Relaxed crystal structures

KCrO3F (P1), relaxed in r2SCAN:
{"group": "P1", "cell": {"a": 5.482, "b": 5.484, "c": 7.443, "alpha": 110.99, "beta": 111.3, "gamma": 90.01}, "sites": [["K", "1a", 0, 0, 0], ["K", "1a", 0.2511, 0.7514, 0.4999], ["Cr", "1a", 0.4813, 0.4946, 0.9942], ["Cr", "1a", 0.7447, 0.2367, 0.4947], ["O", "1a", 0.3344, 0.4724, 0.1395], ["O", "1a", 0.3163, 0.6428, 0.8493], ["O", "1a", 0.4517, 0.0785, 0.3528], ["O", "1a", 0.5168, 0.2077, 0.856], ["O", "1a", 0.8908, 0.2762, 0.3538], ["O", "1a", 0.9101, 0.0813, 0.6331], ["F", "1a", 0.717, 0.553, 0.6569], ["F", "1a", 0.7999, 0.682, 0.1487]]}

KMoO3F (P21/m), relaxed in r2SCAN:
{"group": "P2_1/m", "cell": {"a": 6.853, "b": 3.733, "c": 7.762, "beta": 106.31}, "sites": [["K", "2e", 0.5839, 0.75, 0.2419], ["Mo", "2e", 0.1007, 0.25, 0.1909], ["O", "2e", 0.2878, 0.25, 0.3898], ["O", "2e", 0.8825, 0.25, 0.2578], ["O", "2e", 0.9157, 0.25, 0.8864], ["F", "2e", 0.3314, 0.25, 0.0637]]}

KWO3F (P21/m), relaxed in r2SCAN:
{"group": "P2_1/m", "cell": {"a": 6.829, "b": 3.742, "c": 7.8, "beta": 105.92}, "sites": [["K", "2e", 0.5893, 0.75, 0.249], ["W", "2e", 0.1017, 0.25, 0.1887], ["O", "2e", 0.29, 0.25, 0.388], ["O", "2e", 0.8808, 0.25, 0.2577], ["O", "2e", 0.9164, 0.25, 0.8877], ["F", "2e", 0.3292, 0.25, 0.0611]]}

KWO3F (P321), relaxed in r2SCAN:
{"group": "P321", "cell": {"a": 9.271, "c": 7.497}, "sites": [["K", "3e", 0.5722, 0, 0], ["K", "3f", 0.5795, 0, 0.5], ["W", "6g", 0.2504, 0.0302, 0.251], ["O", "6g", 0.1763, 0.1758, 0.2244], ["O", "6g", 0.463, 0.1659, 0.2748], ["O", "3e", 0.2621, 0, 0], ["O", "3f", 0.2016, 0, 0.5], ["F", "6g", 0.2831, 0.8329, 0.2734]]}

KWO3F (P-6), relaxed in r2SCAN:
{"group": "P-6", "cell": {"a": 9.416, "c": 7.514}, "sites": [["K", "3j", 0.5665, 0.9781, 0], ["K", "3k", 0.6198, 1.0245, 0.5], ["W", "6l", 0.2295, -0.0136, 0.2504], ["O", "6l", 0.1851, 0.1499, 0.2272], ["O", "6l", 0.4423, 0.0969, 0.2716], ["O", "3j", 0.2276, 0.9461, 0], ["O", "3k", 0.1817, 0.9567, 0.5], ["F", "6l", 0.212, 0.7669, 0.2671]]}

NaWO3F (Cmc21), relaxed in r2SCAN:
{"group": "Cmc2_1", "cell": {"a": 3.725, "b": 15.422, "c": 5.541}, "sites": [["Na", "4a", 0, 0.8098, 0.72], ["W", "4a", 0, 0.4156, 0.2426], ["O", "4a", 0, 0.4834, 0.589], ["O", "4a", 0, 0.344, 0.9994], ["O", "4a", 0, 0.9115, 0.3114], ["F", "4a", 0, 0.3104, 0.4761]]}

CsWO3F (P-1), relaxed in r2SCAN:
{"group": "P-1", "cell": {"a": 5.102, "b": 6.852, "c": 7.321, "alpha": 113.06, "beta": 105.49, "gamma": 93.6}, "sites": [["Cs", "2i", 0.1705, 0.3429, 0.1905], ["W", "2i", 0.3236, 0.1031, 0.6398], ["O", "2i", 0.0135, 0.0195, 0.6828], ["O", "2i", 0.4398, 0.842, 0.5315], ["O", "2i", 0.4436, 0.7723, 0.1091], ["F", "2i", 0.2277, 0.3733, 0.6347]]}
